Relaxed structures from a DFT study of Mn substituting for Al at the Σ5 (310)[001] symmetric tilt grain boundary in CsCl-type RuAl

They can include metastable forms and reference structures, such as a clean host or a free molecule. Learned potentials proposed many of the starting structures, and made any amorphous part.

A slab (Al77MnRu78, net moment 8.2 μB), relaxed in r2SCAN with the first 24 atoms held:
156
Lattice="8.9491 0 0 0 9.4332 0 0 0 37.64" pbc="T T F"
Al 0.002 8.624 17.707
Al 2.985 8.624 17.707
Al 5.968 8.624 17.707
Ru 1.493 3.805 18.046
Ru 4.476 3.805 18.046
Ru 7.459 3.805 18.046
Al 0.002 1.776 18.647
Al 2.985 1.776 18.647
Al 5.968 1.776 18.647
Ru 0.002 6.536 18.913
Ru 2.985 6.536 18.913
Ru 5.968 6.536 18.913
Ru 1.493 8.679 19.827
Ru 4.476 8.679 19.827
Ru 7.459 8.679 19.827
Al 0.002 4.094 20.071
Al 2.985 4.094 20.071
Al 5.968 4.094 20.071
Ru 1.493 5.921 20.908
Ru 4.476 5.921 20.908
Ru 7.459 5.921 20.908
Al 0.002 0.979 21.171
Al 2.985 0.979 21.171
Al 5.968 0.979 21.171
Ru 0.004 2.755 6.496
Ru 2.986 2.756 6.496
Ru 5.968 2.755 6.496
Ru 1.496 0.966 7.484
Ru 4.478 0.966 7.484
Ru 7.461 0.967 7.484
Al 0.002 5.384 7.597
Al 2.985 5.386 7.597
Al 5.968 5.384 7.596
Ru 1.494 3.553 8.397
Ru 4.476 3.552 8.397
Ru 7.46 3.552 8.397
Al 0.002 8.409 8.424
Al 2.986 8.408 8.424
Al 5.969 8.409 8.424
Ru 1.494 6.486 9.229
Ru 4.478 6.486 9.229
Ru 7.46 6.486 9.228
Al 0.002 1.702 9.443
Al 2.985 1.702 9.444
Al 5.968 1.702 9.443
Al 0.002 4.644 10.338
Al 2.985 4.645 10.338
Al 5.968 4.644 10.338
Ru 1.494 9.276 10.314
Ru 4.477 9.276 10.314
Ru 7.46 9.276 10.314
Ru 1.493 2.733 11.223
Ru 4.477 2.733 11.223
Ru 7.46 2.733 11.223
Al 0.002 7.401 11.211
Al 2.985 7.401 11.211
Al 5.969 7.401 11.211
Al 0.002 0.842 12.195
Al 2.985 0.842 12.195
Al 5.968 0.842 12.195
Ru 1.493 5.556 12.201
Ru 4.476 5.556 12.201
Ru 7.46 5.556 12.201
Al 0.002 3.638 13.101
Al 2.985 3.638 13.101
Al 5.968 3.638 13.101
Ru 1.493 8.38 13.116
Ru 4.476 8.38 13.116
Ru 7.46 8.38 13.116
Ru 1.493 1.783 14.086
Ru 4.476 1.783 14.085
Ru 7.459 1.782 14.086
Al 0.002 6.535 14.093
Al 2.985 6.536 14.093
Al 5.968 6.536 14.093
Ru 1.493 4.602 14.955
Ru 4.476 4.602 14.955
Ru 7.459 4.602 14.955
Al 0.002 9.306 14.993
Al 2.985 9.306 14.993
Al 5.968 9.306 14.993
Al 0.002 2.809 15.983
Al 2.985 2.809 15.983
Al 5.968 2.809 15.983
Ru 1.493 7.44 16.048
Ru 4.476 7.44 16.048
Ru 7.459 7.44 16.048
Al 0.002 5.48 16.721
Al 2.985 5.48 16.721
Al 5.968 5.48 16.721
Ru 1.493 0.942 16.872
Ru 4.476 0.942 16.872
Ru 7.46 0.942 16.873
Ru 1.494 2.96 21.758
Ru 4.476 2.959 21.758
Ru 7.459 2.96 21.758
Al 0.001 7.744 21.859
Al 2.985 7.744 21.859
Al 5.967 7.744 21.859
Al 0.002 4.817 22.833
Al 2.985 4.817 22.833
Al 5.967 4.816 22.833
Ru 1.493 0.104 22.895
Ru 4.476 0.104 22.895
Ru 7.459 0.103 22.895
Ru 1.494 6.715 23.72
Ru 4.476 6.714 23.72
Ru 7.458 6.715 23.72
Al 0.002 2.024 23.754
Al 2.984 2.024 23.754
Al 5.969 2.024 23.754
Ru 1.494 3.87 24.695
Ru 4.476 3.869 24.695
Ru 7.459 3.87 24.695
Al 0.001 8.56 24.752
Al 2.985 8.56 24.75
Al 5.968 8.561 24.75
Al 0.003 5.779 25.603
Al 2.988 5.778 25.609
Al 5.966 5.778 25.609
Ru 1.493 1.039 25.653
Ru 4.477 1.041 25.651
Ru 7.461 1.04 25.653
Al 0.003 2.911 26.59
Al 2.985 2.91 26.593
Al 5.969 2.911 26.593
Ru 1.495 7.636 26.61
Ru 4.477 7.639 26.607
Ru 7.458 7.636 26.61
Al 0.003 0.086 27.539
Al 2.99 0.092 27.535
Al 5.966 0.093 27.535
Ru 1.491 4.81 27.469
Ru 4.477 4.801 27.473
Ru 7.463 4.81 27.469
Ru 1.493 2.002 28.549
Ru 7.463 2.003 28.548
Al 2.996 6.648 28.457
Al 5.958 6.647 28.458
Al 0.003 6.668 28.462
Ru 4.478 2.008 28.555
Al 0.003 3.883 29.326
Al 2.982 3.888 29.344
Al 5.973 3.887 29.343
Ru 1.498 8.534 29.488
Ru 4.478 8.544 29.489
Ru 7.458 8.533 29.485
Al 0.002 0.923 30.179
Al 2.983 0.929 30.166
Al 5.973 0.929 30.166
Ru 1.472 5.692 30.317
Ru 7.484 5.691 30.32
Ru 4.478 5.672 30.351
Al 2.977 7.448 31.16
Al 5.979 7.449 31.16
Mn 0.002 7.536 31.306

A slab (Al77MnRu78, net moment 5.2 μB), relaxed in r2SCAN with the first 24 atoms held:
156
Lattice="8.9491 0 0 0 9.4332 0 0 0 37.64" pbc="T T F"
Al 0.002 8.624 17.707
Al 2.985 8.624 17.707
Al 5.968 8.624 17.707
Ru 1.493 3.805 18.046
Ru 4.476 3.805 18.046
Ru 7.459 3.805 18.046
Al 0.002 1.776 18.647
Al 2.985 1.776 18.647
Al 5.968 1.776 18.647
Ru 0.002 6.536 18.913
Ru 2.985 6.536 18.913
Ru 5.968 6.536 18.913
Ru 1.493 8.679 19.827
Ru 4.476 8.679 19.827
Ru 7.459 8.679 19.827
Al 0.002 4.094 20.071
Al 2.985 4.094 20.071
Al 5.968 4.094 20.071
Ru 1.493 5.921 20.908
Ru 4.476 5.921 20.908
Ru 7.459 5.921 20.908
Al 0.002 0.979 21.171
Al 2.985 0.979 21.171
Al 5.968 0.979 21.171
Ru 0.002 2.725 6.495
Ru 3.009 2.731 6.499
Ru 5.946 2.732 6.499
Mn 0.002 5.461 7.431
Ru 1.499 0.946 7.504
Ru 4.479 0.943 7.487
Ru 7.457 0.946 7.504
Al 2.955 5.401 7.6
Al 5.999 5.402 7.6
Ru 1.469 3.566 8.378
Ru 4.478 3.574 8.376
Ru 7.485 3.567 8.379
Al 0.002 8.39 8.422
Al 2.98 8.392 8.441
Al 5.975 8.392 8.44
Ru 4.477 6.483 9.236
Ru 1.484 6.481 9.261
Ru 7.471 6.481 9.261
Al 0.002 1.701 9.439
Al 2.987 1.709 9.433
Al 5.968 1.708 9.433
Al 0.002 4.638 10.316
Al 2.985 4.636 10.335
Al 5.968 4.637 10.336
Ru 1.495 9.274 10.317
Ru 4.477 9.278 10.316
Ru 7.46 9.274 10.318
Ru 1.493 2.733 11.216
Ru 4.477 2.732 11.215
Ru 7.46 2.733 11.216
Al 0.002 7.407 11.23
Al 2.99 7.405 11.226
Al 5.964 7.405 11.226
Al 0.002 0.844 12.195
Al 2.985 0.844 12.194
Al 5.969 0.844 12.194
Ru 1.491 5.553 12.195
Ru 4.476 5.554 12.198
Ru 7.462 5.553 12.195
Al 0.002 3.635 13.098
Al 2.985 3.638 13.097
Al 5.967 3.638 13.096
Ru 1.494 8.383 13.122
Ru 4.477 8.382 13.122
Ru 7.459 8.383 13.122
Ru 1.494 1.784 14.083
Ru 4.476 1.785 14.083
Ru 7.459 1.784 14.084
Al 0.002 6.535 14.091
Al 2.984 6.534 14.091
Al 5.968 6.534 14.09
Ru 1.493 4.603 14.953
Ru 4.476 4.602 14.954
Ru 7.459 4.602 14.953
Al 0.002 9.308 14.994
Al 2.985 9.309 14.996
Al 5.968 9.309 14.995
Al 0.002 2.809 15.982
Al 2.985 2.809 15.983
Al 5.968 2.809 15.983
Ru 1.493 7.439 16.049
Ru 4.476 7.44 16.048
Ru 7.459 7.439 16.049
Al 0.001 5.479 16.72
Al 2.984 5.479 16.72
Al 5.968 5.479 16.72
Ru 1.493 0.943 16.873
Ru 4.476 0.943 16.873
Ru 7.46 0.943 16.873
Ru 1.493 2.96 21.758
Ru 4.476 2.96 21.757
Ru 7.46 2.96 21.758
Al 0.002 7.744 21.859
Al 2.984 7.744 21.859
Al 5.968 7.744 21.859
Al 0.002 4.818 22.831
Al 2.985 4.818 22.831
Al 5.968 4.818 22.831
Ru 1.493 0.104 22.896
Ru 4.476 0.104 22.896
Ru 7.459 0.104 22.896
Ru 1.493 6.716 23.721
Ru 4.476 6.716 23.721
Ru 7.459 6.716 23.721
Al 0.002 2.025 23.753
Al 2.985 2.025 23.753
Al 5.968 2.025 23.753
Ru 1.494 3.871 24.693
Ru 4.477 3.871 24.693
Ru 7.46 3.871 24.693
Al 0.002 8.561 24.753
Al 2.985 8.561 24.753
Al 5.968 8.561 24.753
Al 0.003 5.782 25.607
Al 2.986 5.782 25.607
Al 5.969 5.782 25.607
Ru 1.494 1.042 25.653
Ru 4.477 1.042 25.653
Ru 7.46 1.042 25.653
Al 0.003 2.914 26.589
Al 2.986 2.914 26.589
Al 5.969 2.914 26.589
Ru 1.494 7.639 26.611
Ru 4.477 7.639 26.611
Ru 7.46 7.639 26.611
Al 0.004 0.091 27.541
Al 2.987 0.091 27.541
Al 5.97 0.091 27.541
Ru 1.495 4.809 27.464
Ru 4.478 4.809 27.464
Ru 7.461 4.809 27.464
Ru 1.496 2.013 28.548
Ru 4.479 2.013 28.548
Ru 7.462 2.013 28.548
Al 0.003 6.653 28.464
Al 2.986 6.653 28.464
Al 5.969 6.653 28.464
Al 0.004 3.894 29.334
Al 2.987 3.894 29.334
Al 5.97 3.894 29.334
Ru 1.496 8.554 29.495
Ru 4.479 8.554 29.495
Ru 7.462 8.554 29.495
Al 0.003 0.944 30.169
Al 2.986 0.944 30.169
Al 5.97 0.944 30.169
Ru 1.496 5.667 30.341
Ru 4.479 5.667 30.341
Ru 7.462 5.667 30.341
Al 0.003 7.441 31.14
Al 2.986 7.441 31.14
Al 5.969 7.441 31.14

A slab (Al77MnRu78, net moment 8.3 μB), relaxed in r2SCAN with the first 24 atoms held:
156
Lattice="8.9491 0 0 0 9.4332 0 0 0 37.64" pbc="T T F"
Al 0.002 8.624 17.707
Al 2.985 8.624 17.707
Al 5.968 8.624 17.707
Ru 1.493 3.805 18.046
Ru 4.476 3.805 18.046
Ru 7.459 3.805 18.046
Al 0.002 1.776 18.647
Al 2.985 1.776 18.647
Al 5.968 1.776 18.647
Ru 0.002 6.536 18.913
Ru 2.985 6.536 18.913
Ru 5.968 6.536 18.913
Ru 1.493 8.679 19.827
Ru 4.476 8.679 19.827
Ru 7.459 8.679 19.827
Al 0.002 4.094 20.071
Al 2.985 4.094 20.071
Al 5.968 4.094 20.071
Ru 1.493 5.921 20.908
Ru 4.476 5.921 20.908
Ru 7.459 5.921 20.908
Al 0.002 0.979 21.171
Al 2.985 0.979 21.171
Al 5.968 0.979 21.171
Ru 0.003 2.755 6.495
Ru 2.985 2.755 6.495
Ru 5.971 2.755 6.496
Ru 1.495 0.966 7.484
Ru 4.479 0.967 7.484
Ru 7.462 0.966 7.484
Al 0.002 5.385 7.597
Al 2.985 5.384 7.596
Al 5.968 5.384 7.596
Ru 1.493 3.552 8.397
Ru 4.477 3.552 8.397
Ru 7.46 3.552 8.397
Al 0.003 8.408 8.424
Al 2.986 8.409 8.424
Al 5.968 8.408 8.424
Ru 1.495 6.486 9.228
Ru 4.478 6.486 9.228
Ru 7.46 6.486 9.228
Al 0.003 1.701 9.444
Al 2.985 1.701 9.443
Al 5.969 1.701 9.443
Al 0.002 4.645 10.338
Al 2.985 4.644 10.338
Al 5.968 4.644 10.338
Ru 1.494 9.275 10.314
Ru 4.477 9.275 10.314
Ru 7.46 9.275 10.314
Ru 1.494 2.733 11.223
Ru 4.477 2.733 11.223
Ru 7.46 2.733 11.223
Al 0.002 7.401 11.211
Al 2.986 7.401 11.211
Al 5.968 7.401 11.211
Al 0.002 0.842 12.195
Al 2.985 0.842 12.195
Al 5.968 0.842 12.195
Ru 1.494 5.556 12.201
Ru 4.476 5.556 12.2
Ru 7.46 5.556 12.201
Al 0.002 3.638 13.101
Al 2.985 3.638 13.101
Al 5.968 3.638 13.101
Ru 1.494 8.38 13.116
Ru 4.476 8.38 13.116
Ru 7.46 8.38 13.116
Ru 1.493 1.782 14.085
Ru 4.476 1.782 14.085
Ru 7.459 1.783 14.085
Al 0.002 6.535 14.093
Al 2.985 6.535 14.093
Al 5.968 6.535 14.093
Ru 1.493 4.602 14.955
Ru 4.476 4.602 14.955
Ru 7.459 4.602 14.955
Al 0.002 9.306 14.993
Al 2.985 9.306 14.993
Al 5.968 9.306 14.993
Al 0.002 2.809 15.983
Al 2.985 2.809 15.983
Al 5.968 2.809 15.983
Ru 1.493 7.44 16.048
Ru 4.476 7.44 16.048
Ru 7.459 7.44 16.048
Al 0.001 5.48 16.721
Al 2.985 5.48 16.721
Al 5.968 5.48 16.721
Ru 1.494 0.942 16.872
Ru 4.476 0.942 16.872
Ru 7.46 0.942 16.872
Ru 1.493 2.959 21.758
Ru 4.476 2.96 21.757
Ru 7.459 2.959 21.758
Al 0.001 7.744 21.861
Al 2.985 7.744 21.86
Al 5.967 7.744 21.86
Al 0.002 4.818 22.831
Al 2.985 4.818 22.83
Al 5.967 4.818 22.83
Ru 1.494 0.105 22.897
Ru 4.476 0.104 22.896
Ru 7.458 0.104 22.896
Ru 1.494 6.715 23.721
Ru 4.476 6.716 23.721
Ru 7.458 6.714 23.722
Al 0.002 2.024 23.755
Al 2.983 2.024 23.755
Al 5.97 2.023 23.755
Ru 1.493 3.872 24.691
Ru 4.476 3.87 24.689
Ru 7.459 3.872 24.691
Al 0.002 8.559 24.749
Al 2.984 8.561 24.754
Al 5.968 8.562 24.754
Al 0.003 5.781 25.607
Al 2.986 5.781 25.608
Al 5.968 5.78 25.608
Ru 1.49 1.039 25.659
Ru 4.477 1.042 25.652
Ru 7.464 1.039 25.66
Al 0.003 2.917 26.582
Al 2.988 2.915 26.583
Al 5.966 2.916 26.583
Ru 1.491 7.641 26.614
Ru 4.477 7.637 26.61
Ru 7.462 7.641 26.613
Al 2.993 0.09 27.538
Al 5.963 0.089 27.538
Ru 1.494 4.806 27.465
Ru 4.477 4.804 27.466
Ru 7.461 4.807 27.465
Al 0.003 0.096 27.566
Ru 1.489 2.001 28.532
Ru 4.478 2.012 28.548
Ru 7.467 2 28.529
Al 2.99 6.648 28.461
Al 5.965 6.648 28.461
Al 0.002 6.651 28.459
Al 0.001 3.874 29.335
Al 2.979 3.887 29.334
Al 5.978 3.886 29.334
Ru 1.491 8.557 29.473
Ru 4.479 8.556 29.491
Ru 7.465 8.559 29.477
Al 2.97 0.947 30.178
Al 5.985 0.948 30.177
Ru 1.484 5.668 30.332
Ru 4.478 5.666 30.339
Ru 7.472 5.669 30.333
Mn 0.003 1.012 30.376
Al 2.978 7.443 31.123
Al 5.977 7.444 31.124
Al 0.004 7.471 31.133

A slab (Al77MnRu78, net moment 6.4 μB), relaxed in r2SCAN with the first 24 atoms held:
156
Lattice="8.9491 0 0 0 9.4332 0 0 0 37.64" pbc="T T F"
Al 0.002 8.624 17.707
Al 2.985 8.624 17.707
Al 5.968 8.624 17.707
Ru 1.493 3.805 18.046
Ru 4.476 3.805 18.046
Ru 7.459 3.805 18.046
Al 0.002 1.776 18.647
Al 2.985 1.776 18.647
Al 5.968 1.776 18.647
Ru 0.002 6.536 18.913
Ru 2.985 6.536 18.913
Ru 5.968 6.536 18.913
Ru 1.493 8.679 19.827
Ru 4.476 8.679 19.827
Ru 7.459 8.679 19.827
Al 0.002 4.094 20.071
Al 2.985 4.094 20.071
Al 5.968 4.094 20.071
Ru 1.493 5.921 20.908
Ru 4.476 5.921 20.908
Ru 7.459 5.921 20.908
Al 0.002 0.979 21.171
Al 2.985 0.979 21.171
Al 5.968 0.979 21.171
Ru 0.003 2.781 6.499
Ru 2.999 2.787 6.487
Ru 5.957 2.786 6.487
Ru 1.51 1.013 7.493
Ru 4.478 0.995 7.477
Ru 7.445 1.012 7.495
Al 0.002 5.41 7.603
Al 2.979 5.391 7.605
Al 5.973 5.39 7.605
Mn 0.002 8.369 8.338
Ru 1.49 3.566 8.408
Ru 4.476 3.563 8.402
Ru 7.462 3.566 8.408
Al 2.978 8.413 8.395
Al 5.975 8.414 8.396
Ru 4.477 6.494 9.225
Ru 1.501 6.485 9.259
Ru 7.453 6.485 9.259
Al 0.002 1.707 9.434
Al 2.992 1.713 9.448
Al 5.961 1.713 9.449
Al 0.002 4.638 10.346
Al 2.995 4.638 10.349
Al 5.958 4.637 10.349
Ru 1.482 9.265 10.275
Ru 4.476 9.277 10.302
Ru 7.472 9.265 10.276
Ru 1.494 2.725 11.226
Ru 4.476 2.731 11.232
Ru 7.458 2.725 11.226
Al 0.002 7.402 11.219
Al 2.991 7.408 11.22
Al 5.962 7.408 11.22
Al 0.002 0.836 12.186
Al 2.987 0.837 12.191
Al 5.966 0.837 12.191
Ru 1.493 5.555 12.199
Ru 4.476 5.558 12.204
Ru 7.459 5.555 12.199
Al 0.002 3.637 13.101
Al 2.983 3.639 13.104
Al 5.969 3.638 13.104
Ru 1.492 8.383 13.109
Ru 4.476 8.382 13.119
Ru 7.46 8.383 13.109
Ru 1.492 1.78 14.082
Ru 4.476 1.781 14.085
Ru 7.46 1.78 14.082
Al 0.002 6.535 14.093
Al 2.983 6.537 14.093
Al 5.969 6.537 14.093
Ru 1.493 4.601 14.956
Ru 4.476 4.602 14.957
Ru 7.459 4.601 14.956
Al 0.002 9.305 14.992
Al 2.984 9.306 14.993
Al 5.968 9.306 14.993
Al 0.002 2.808 15.982
Al 2.984 2.808 15.982
Al 5.969 2.808 15.982
Ru 1.493 7.441 16.046
Ru 4.476 7.44 16.048
Ru 7.459 7.441 16.046
Al 0.001 5.48 16.72
Al 2.984 5.48 16.721
Al 5.968 5.48 16.721
Ru 1.493 0.942 16.872
Ru 4.476 0.943 16.873
Ru 7.46 0.942 16.872
Ru 1.493 2.959 21.758
Ru 4.476 2.959 21.757
Ru 7.459 2.959 21.758
Al 0.001 7.744 21.859
Al 2.985 7.744 21.859
Al 5.968 7.744 21.859
Al 0.002 4.818 22.831
Al 2.985 4.818 22.831
Al 5.968 4.818 22.831
Ru 1.493 0.104 22.896
Ru 4.476 0.104 22.896
Ru 7.459 0.104 22.896
Ru 1.493 6.716 23.721
Ru 4.476 6.716 23.721
Ru 7.459 6.716 23.721
Al 0.002 2.025 23.753
Al 2.985 2.025 23.753
Al 5.968 2.025 23.753
Ru 1.494 3.871 24.693
Ru 4.477 3.871 24.693
Ru 7.46 3.871 24.693
Al 0.002 8.561 24.753
Al 2.985 8.561 24.753
Al 5.968 8.561 24.753
Al 0.003 5.782 25.607
Al 2.986 5.782 25.607
Al 5.969 5.782 25.607
Ru 1.494 1.042 25.653
Ru 4.477 1.042 25.653
Ru 7.46 1.042 25.653
Al 0.003 2.914 26.589
Al 2.986 2.914 26.589
Al 5.969 2.914 26.589
Ru 1.494 7.639 26.612
Ru 4.477 7.639 26.612
Ru 7.46 7.639 26.612
Al 0.004 0.091 27.541
Al 2.987 0.091 27.541
Al 5.97 0.091 27.541
Ru 1.495 4.809 27.464
Ru 4.478 4.809 27.464
Ru 7.461 4.809 27.464
Ru 1.496 2.013 28.548
Ru 4.479 2.013 28.548
Ru 7.462 2.013 28.548
Al 0.003 6.653 28.464
Al 2.986 6.653 28.464
Al 5.969 6.653 28.464
Al 0.004 3.894 29.334
Al 2.986 3.894 29.334
Al 5.97 3.894 29.334
Ru 1.496 8.554 29.495
Ru 4.479 8.554 29.495
Ru 7.462 8.554 29.495
Al 0.003 0.944 30.169
Al 2.986 0.944 30.169
Al 5.969 0.944 30.169
Ru 1.496 5.667 30.341
Ru 4.479 5.667 30.341
Ru 7.462 5.667 30.341
Al 0.003 7.44 31.14
Al 2.986 7.44 31.14
Al 5.969 7.44 31.14

A slab (Al77MnRu78, net moment 5.7 μB), relaxed in r2SCAN with the first 24 atoms held:
156
Lattice="8.9491 0 0 0 9.4332 0 0 0 37.64" pbc="T T F"
Al 0.002 8.624 17.707
Al 2.985 8.624 17.707
Al 5.968 8.624 17.707
Ru 1.493 3.805 18.046
Ru 4.476 3.805 18.046
Ru 7.459 3.805 18.046
Al 0.002 1.776 18.647
Al 2.985 1.776 18.647
Al 5.968 1.776 18.647
Ru 0.002 6.536 18.913
Ru 2.985 6.536 18.913
Ru 5.968 6.536 18.913
Ru 1.493 8.679 19.827
Ru 4.476 8.679 19.827
Ru 7.459 8.679 19.827
Al 0.002 4.094 20.071
Al 2.985 4.094 20.071
Al 5.968 4.094 20.071
Ru 1.493 5.921 20.908
Ru 4.476 5.921 20.908
Ru 7.459 5.921 20.908
Al 0.002 0.979 21.171
Al 2.985 0.979 21.171
Al 5.968 0.979 21.171
Ru 0.031 2.727 6.492
Ru 2.958 2.727 6.492
Ru 5.97 2.746 6.478
Ru 1.495 0.943 7.482
Ru 4.484 0.952 7.491
Ru 7.456 0.952 7.491
Al 2.992 5.396 7.608
Al 5.969 5.389 7.609
Al 8.944 5.396 7.607
Ru 1.494 3.561 8.379
Ru 4.477 3.554 8.384
Ru 7.46 3.554 8.385
Al 2.992 8.404 8.436
Al 5.969 8.408 8.428
Al 8.945 8.404 8.436
Ru 1.494 6.487 9.233
Ru 4.48 6.489 9.236
Ru 7.458 6.489 9.236
Al 0 1.701 9.435
Al 2.988 1.701 9.435
Al 5.969 1.703 9.437
Al 0 4.642 10.336
Al 2.988 4.642 10.336
Al 5.968 4.639 10.334
Ru 1.494 9.277 10.316
Ru 4.479 9.277 10.321
Ru 7.459 9.277 10.321
Ru 1.494 2.734 11.215
Ru 4.476 2.733 11.22
Ru 7.46 2.733 11.22
Al 0.002 7.402 11.216
Al 2.986 7.402 11.216
Al 5.968 7.402 11.218
Al 0.003 0.845 12.194
Al 2.984 0.845 12.194
Al 5.968 0.845 12.197
Ru 1.494 5.556 12.199
Ru 4.477 5.555 12.2
Ru 7.459 5.555 12.2
Al 0.003 3.638 13.097
Al 2.984 3.638 13.097
Al 5.968 3.637 13.099
Ru 1.493 8.381 13.118
Ru 4.476 8.381 13.118
Ru 7.46 8.381 13.118
Ru 1.493 1.784 14.085
Ru 4.475 1.784 14.085
Ru 7.46 1.784 14.085
Al 0.002 6.535 14.092
Al 2.984 6.535 14.092
Al 5.968 6.535 14.093
Ru 1.493 4.602 14.954
Ru 4.476 4.602 14.954
Ru 7.459 4.602 14.954
Al 0.002 9.307 14.994
Al 2.985 9.307 14.994
Al 5.968 9.307 14.994
Al 0.002 2.809 15.983
Al 2.985 2.809 15.983
Al 5.968 2.809 15.983
Ru 1.493 7.44 16.049
Ru 4.476 7.439 16.049
Ru 7.459 7.44 16.049
Al 0.001 5.479 16.72
Al 2.985 5.479 16.72
Al 5.968 5.479 16.72
Ru 1.493 0.942 16.873
Ru 4.476 0.942 16.872
Ru 7.46 0.942 16.873
Ru 1.494 2.96 21.758
Ru 4.476 2.959 21.758
Ru 7.459 2.96 21.758
Al 0.001 7.744 21.859
Al 2.985 7.744 21.859
Al 5.967 7.744 21.859
Al 0.002 4.817 22.833
Al 2.985 4.817 22.833
Al 5.967 4.817 22.833
Ru 1.493 0.104 22.895
Ru 4.476 0.104 22.895
Ru 7.46 0.104 22.895
Ru 1.494 6.716 23.72
Ru 4.476 6.714 23.72
Ru 7.458 6.715 23.72
Al 0.002 2.025 23.754
Al 2.984 2.025 23.754
Al 5.969 2.025 23.754
Ru 1.494 3.87 24.695
Ru 4.476 3.869 24.695
Ru 7.459 3.871 24.695
Al 0.001 8.561 24.752
Al 2.985 8.561 24.75
Al 5.968 8.561 24.75
Al 0.003 5.78 25.603
Al 2.988 5.779 25.609
Al 5.965 5.779 25.609
Ru 1.493 1.04 25.653
Ru 4.477 1.041 25.652
Ru 7.461 1.04 25.653
Al 0.003 2.912 26.59
Al 2.985 2.911 26.594
Al 5.969 2.911 26.593
Ru 1.495 7.637 26.61
Ru 4.477 7.64 26.607
Ru 7.458 7.637 26.61
Al 0.003 0.087 27.539
Al 2.99 0.093 27.536
Al 5.965 0.094 27.535
Ru 1.492 4.811 27.469
Ru 4.477 4.801 27.473
Ru 7.464 4.811 27.469
Ru 1.493 2.003 28.55
Ru 7.463 2.003 28.549
Al 2.997 6.648 28.457
Al 5.958 6.648 28.458
Al 0.003 6.669 28.462
Ru 4.478 2.01 28.557
Al 0.003 3.884 29.325
Al 2.981 3.89 29.345
Al 5.974 3.89 29.343
Ru 1.498 8.535 29.487
Ru 4.478 8.544 29.488
Ru 7.459 8.534 29.484
Al 0.002 0.923 30.18
Al 2.983 0.928 30.167
Al 5.973 0.928 30.167
Ru 1.471 5.693 30.318
Ru 7.485 5.693 30.32
Ru 4.479 5.673 30.352
Al 2.976 7.449 31.159
Al 5.98 7.451 31.159
Mn 0.002 7.539 31.307
